Relaxed surfaces of BAl3C (P63cm)

Miller indices refer to the conventional cell with roughly a = 6.0 Å, c = 11.5 Å. A slab's termination, or an adsorbate's site, needn't be the most stable one. Unless it was free, the lattice is the bulk crystal's, which may come from another functional.

A (0001) slab (18 Al, 6 B and 6 C atoms), relaxed in r2SCAN with the first 12 atoms held:
30
Lattice="6.0321 0 0 -3.0161 5.224 0 0 0 23.6368" pbc="T T F"
B 0 0 9.881
B 3.016 1.741 10.201
B 0 3.483 10.201
Al 4.132 0 10.939
Al 0.95 1.646 10.939
Al -2.066 3.578 10.939
Al 3.016 1.741 12.698
Al 0 3.483 12.698
C 4.024 0 12.937
C 1.004 1.739 12.937
C -2.012 3.485 12.937
Al 0 0 13.252
Al 3.016 1.741 6.903
Al 0 3.483 6.903
Al 0 0 7.044
C 2.033 0 7.101
C -1.016 1.761 7.101
C 2 3.463 7.101
Al 2.071 0 9.06
Al -1.035 1.793 9.06
Al 1.981 3.431 9.06
Al 3.921 0 14.917
Al 1.055 1.828 14.917
Al -1.961 3.396 14.917
B 0 0 15.705
B 3.016 1.741 15.985
B 0 3.483 15.985
Al 1.954 0 16.645
Al -0.977 1.693 16.645
Al 2.039 3.531 16.645

A (11-20) slab (72 Al, 24 B and 24 C atoms), relaxed in r2SCAN:
120
Lattice="10.4479 0 0 0 11.4753 0 0 0 25.1998" pbc="T T F"
Al 0 0.997 7.093
Al 3.567 0.941 7.199
Al 6.881 0.941 7.199
C 0 2.933 7.233
C 3.482 2.858 7.235
C 6.966 2.858 7.235
Al 0 4.838 7.243
Al 3.38 4.77 7.177
Al 7.068 4.77 7.177
B 1.72 0.17 8.028
B 8.727 0.17 8.028
B 5.224 5.508 8.029
B 1.759 5.948 8.012
B 8.689 5.948 8.012
B 5.224 11.256 7.994
Al 1.739 2.641 8.136
Al 8.709 2.641 8.136
Al 5.224 3.156 8.131
Al 1.747 8.159 8.262
Al 8.701 8.159 8.262
Al 5.224 9.113 8.286
Al 0 10.575 8.855
Al 3.685 6.6 8.967
Al 6.763 6.6 8.967
C 0 8.565 9.064
C 3.487 8.618 9.053
C 6.961 8.618 9.053
Al 3.281 10.629 9.065
Al 7.167 10.629 9.065
Al 0 6.526 9.197
Al 5.224 0.852 9.964
Al 1.611 0.897 10.139
Al 8.837 0.897 10.139
Al 1.879 4.855 10.052
Al 8.569 4.855 10.052
C 5.224 2.839 10.164
C 1.742 2.887 10.17
C 8.706 2.887 10.17
Al 5.224 4.813 10.219
B 3.471 0.125 11.074
B 6.976 0.125 11.074
Al 3.483 2.6 11.127
Al 6.965 2.6 11.127
Al 0 3.212 11.127
B 0 5.543 11.101
B 3.494 5.894 11.084
B 6.954 5.894 11.084
Al 3.483 8.333 11.09
Al 6.965 8.333 11.09
Al 0 8.955 11.08
B 0 11.269 11.074
Al 1.638 6.603 12.04
Al 8.81 6.603 12.04
Al 5.224 10.59 11.955
C 1.736 8.602 12.057
C 5.224 8.605 12.063
C 8.711 8.602 12.057
Al 1.843 10.595 12.139
Al 8.605 10.595 12.139
Al 5.224 6.603 12.219
Al 0 0.865 12.981
C 0 2.867 13.137
C 3.487 2.864 13.143
C 6.96 2.864 13.143
Al 3.381 4.857 13.061
Al 7.067 4.857 13.061
Al 3.586 0.865 13.16
Al 6.862 0.865 13.16
Al 0 4.852 13.245
B 1.73 0.157 14.116
B 8.718 0.157 14.116
Al 1.741 2.596 14.11
Al 8.707 2.596 14.11
Al 5.224 3.217 14.119
B 5.224 5.532 14.125
B 1.753 5.862 14.126
B 8.695 5.862 14.126
Al 1.741 8.338 14.073
Al 8.707 8.338 14.073
Al 5.224 8.95 14.073
B 5.224 11.28 14.099
C 0 8.577 15.035
C 3.482 8.625 15.03
C 6.966 8.625 15.03
Al 0 10.551 14.981
Al 3.613 6.634 15.061
Al 6.835 6.634 15.061
Al 3.345 10.593 15.148
Al 7.103 10.593 15.148
Al 0 6.59 15.235
Al 5.224 0.788 16.002
C 5.224 2.828 16.136
C 1.737 2.881 16.147
C 8.711 2.881 16.147
Al 1.943 4.892 16.135
Al 8.505 4.892 16.135
Al 1.539 0.862 16.233
Al 8.909 0.862 16.233
Al 5.224 4.838 16.345
Al 3.477 2.421 16.937
Al 6.971 2.421 16.937
Al 0 3.375 16.914
Al 3.485 8.378 17.064
Al 6.963 8.378 17.064
Al 0 8.894 17.069
B 3.465 0.211 17.188
B 6.983 0.211 17.188
B 0 5.519 17.206
B 3.504 5.908 17.172
B 6.944 5.908 17.172
B 0 11.246 17.171
Al 1.657 6.679 18.001
Al 8.791 6.679 18.001
C 1.742 8.595 17.965
C 8.706 8.595 17.965
C 5.224 8.671 17.967
Al 1.844 10.508 18.023
Al 8.604 10.508 18.023
Al 5.224 10.576 17.957
Al 5.224 6.735 18.106

A (10-10) slab (36 Al, 12 B and 12 C atoms), relaxed in r2SCAN:
60
Lattice="6.0321 0 0 0 11.4753 0 0 0 22.8172" pbc="T T F"
Al 1.702 4.763 6.994
Al 4.33 10.501 6.994
B 6.018 0.253 7.085
Al 2.039 0.888 7.1
C 1.943 2.849 7.117
B 0.014 5.991 7.085
Al 3.993 6.626 7.1
C 4.089 8.586 7.117
Al 0.056 2.414 7.279
Al 5.976 8.152 7.279
B 3.018 5.545 8.718
B 3.015 11.283 8.718
Al 4.846 0.885 8.842
C 4.968 2.895 8.835
Al 2.98 3.217 8.779
Al 5.148 4.875 8.754
Al 1.186 6.623 8.842
C 1.064 8.632 8.835
Al 3.052 8.955 8.779
Al 0.884 10.613 8.754
Al 2.058 0.896 10.397
Al 3.974 6.633 10.397
C 1.989 2.887 10.537
C 4.043 8.625 10.537
B 0 0.156 10.569
Al 6.012 2.636 10.556
B 0 5.894 10.569
Al 0.02 8.374 10.556
Al 1.93 4.859 10.651
Al 4.103 10.597 10.651
B 3.016 0.156 12.249
Al 4.946 4.859 12.166
B 3.016 5.894 12.249
Al 1.087 10.597 12.166
Al 2.996 2.636 12.261
C 5.005 2.887 12.28
Al 3.036 8.374 12.261
C 1.027 8.625 12.28
Al 5.075 0.896 12.42
Al 0.958 6.633 12.42
Al 1.83 0.885 13.975
C 1.952 2.895 13.982
Al 5.996 3.217 14.038
Al 4.203 6.623 13.975
C 4.08 8.632 13.982
Al 0.036 8.955 14.038
Al 2.132 4.875 14.063
B 0.001 5.545 14.1
Al 3.9 10.613 14.063
B 6.031 11.283 14.1
Al 3.072 2.414 15.538
Al 2.96 8.152 15.538
B 3.002 0.253 15.732
Al 5.055 0.888 15.717
C 4.959 2.849 15.7
B 3.03 5.991 15.732
Al 0.977 6.626 15.717
C 1.073 8.586 15.7
Al 4.718 4.763 15.823
Al 1.314 10.501 15.823

A (21-30) slab (108 Al, 36 B and 36 C atoms), relaxed in r2SCAN with the first 80 atoms held:
180
Lattice="11.4753 0 0 0 15.9595 0 0 0 26.5695" pbc="T T F"
C 8.604 4.182 10.943
Al 6.606 4.263 10.873
Al 4.855 9.396 10.909
C 2.866 9.502 10.946
B 0.13 14.82 10.945
Al 2.627 14.82 10.945
B 5.868 14.82 10.945
Al 8.365 14.82 10.945
Al 10.593 4.097 11.017
Al 0.868 9.604 10.981
Al 10.593 0.739 11.495
Al 0.868 6.059 11.495
C 8.604 0.76 11.606
C 2.866 6.079 11.601
Al 3.181 11.4 11.603
B 5.548 11.4 11.603
Al 8.919 11.4 11.603
B 11.285 11.4 11.603
Al 6.606 0.781 11.712
Al 4.855 6.101 11.711
Al 4.855 2.743 12.189
Al 6.606 13.195 12.225
Al 0.868 2.576 12.334
C 2.866 2.658 12.263
B 0.13 7.98 12.261
Al 2.627 7.98 12.261
B 5.868 7.98 12.261
Al 8.365 7.98 12.261
C 8.604 13.297 12.26
Al 10.593 13.404 12.297
Al 6.606 9.963 12.847
B 0.13 4.56 12.919
Al 2.627 4.56 12.919
B 5.868 4.56 12.919
Al 8.365 4.56 12.919
C 8.604 9.882 12.918
Al 4.855 15.096 12.883
C 2.866 15.202 12.92
Al 10.593 9.797 12.991
Al 0.868 15.304 12.956
Al 10.593 6.439 13.47
Al 0.868 11.759 13.469
Al 3.181 1.14 13.578
B 5.548 1.14 13.578
Al 8.919 1.14 13.578
B 11.285 1.14 13.578
C 8.604 6.46 13.58
C 2.866 11.779 13.575
Al 6.606 6.481 13.686
Al 4.855 11.8 13.686
Al 6.606 2.936 14.2
C 8.604 3.038 14.235
C 2.866 8.358 14.237
Al 4.855 8.443 14.164
B 0.13 13.68 14.236
Al 2.627 13.68 14.236
B 5.868 13.68 14.236
Al 8.365 13.68 14.236
Al 10.593 3.144 14.272
Al 0.868 8.276 14.308
Al 6.606 15.663 14.822
Al 4.855 4.836 14.858
C 2.866 4.942 14.895
Al 0.868 5.044 14.93
B 0.13 10.26 14.894
Al 2.627 10.26 14.894
B 5.868 10.26 14.894
Al 8.365 10.26 14.894
C 8.604 15.581 14.892
Al 10.593 15.496 14.966
Al 0.868 1.499 15.444
Al 10.593 12.139 15.444
C 2.866 1.519 15.55
Al 3.181 6.84 15.552
B 5.548 6.84 15.552
Al 8.919 6.84 15.552
B 11.285 6.84 15.552
C 8.604 12.16 15.555
Al 4.855 1.541 15.66
Al 6.606 12.18 15.661
Al 4.832 13.972 7.034
C 2.884 14.097 7.091
Al 0.944 14.263 7.107
B 5.465 0.02 7.645
B 11.229 15.942 7.643
Al 0.97 10.663 7.657
C 2.913 10.683 7.773
Al 4.82 10.68 7.805
Al 3.323 15.832 7.829
Al 9.093 15.956 7.864
Al 6.695 1.628 8.174
B 5.943 12.535 8.23
C 8.616 1.824 8.342
Al 10.581 1.923 8.32
B 0.179 12.538 8.27
Al 2.617 12.564 8.332
Al 0.937 7.178 8.448
C 2.86 7.253 8.434
Al 4.781 7.343 8.386
Al 8.151 12.568 8.492
Al 6.578 14.608 8.843
B 0.146 9.134 8.907
B 5.951 9.093 8.889
Al 0.937 4.005 9.043
Al 2.623 9.141 8.979
Al 10.605 14.243 9.015
C 8.585 14.401 8.966
C 2.844 3.841 9.085
Al 4.771 3.751 9.068
Al 8.174 9.154 9.145
Al 10.579 10.999 9.421
Al 0.854 0.34 9.474
Al 3.174 5.721 9.645
B 5.542 5.678 9.6
B 11.23 5.712 9.571
C 8.565 11.015 9.625
C 2.851 0.417 9.675
Al 6.527 11.039 9.723
Al 4.855 0.449 9.769
Al 9.036 5.736 9.826
B 0.124 2.304 10.237
B 5.895 2.299 10.229
Al 6.594 7.404 10.221
Al 10.615 7.781 10.23
Al 4.854 13.038 10.214
Al 2.583 2.301 10.288
Al 8.351 2.266 10.252
C 8.608 7.599 10.269
C 2.889 12.937 10.332
Al 0.894 12.813 10.361
Al 2.673 3.433 16.243
Al 8.429 3.397 16.204
Al 6.636 8.61 16.175
C 8.624 8.721 16.165
Al 10.597 8.87 16.24
C 2.887 14.054 16.23
Al 4.895 14.229 16.188
B 0.118 3.383 16.259
B 5.82 3.412 16.269
Al 0.87 13.894 16.357
Al 2.488 15.924 16.686
C 8.618 5.285 16.82
Al 6.595 5.381 16.754
B 5.889 0.02 16.896
Al 4.897 10.448 16.92
C 2.884 10.651 16.885
Al 0.863 10.842 16.944
B 0.235 15.947 16.926
Al 8.329 15.936 16.851
Al 10.598 5.22 16.999
Al 3.362 12.496 17.33
Al 10.535 1.772 17.362
C 8.626 1.858 17.416
Al 0.821 7.204 17.397
Al 6.689 1.871 17.53
C 2.87 7.261 17.525
Al 8.915 12.522 17.522
B 11.268 12.546 17.595
B 5.516 12.551 17.609
Al 4.872 7.265 17.712
Al 2.432 9.1 18.006
Al 6.676 14.309 18.089
C 8.597 14.406 18.066
Al 10.516 14.516 18.069
C 2.877 3.864 18.167
Al 4.8 4.065 18.223
B 0.213 9.13 18.249
B 5.921 9.114 18.232
Al 8.356 9.089 18.167
Al 0.91 3.769 18.291
Al 2.424 5.698 18.645
Al 8.181 5.824 18.677
C 8.606 10.974 18.718
Al 6.688 11.078 18.706
B 5.985 5.707 18.846
Al 10.523 10.872 18.781
B 0.232 5.699 18.853
Al 10.567 7.466 19.342
C 8.641 7.558 19.42
Al 6.667 7.613 19.564
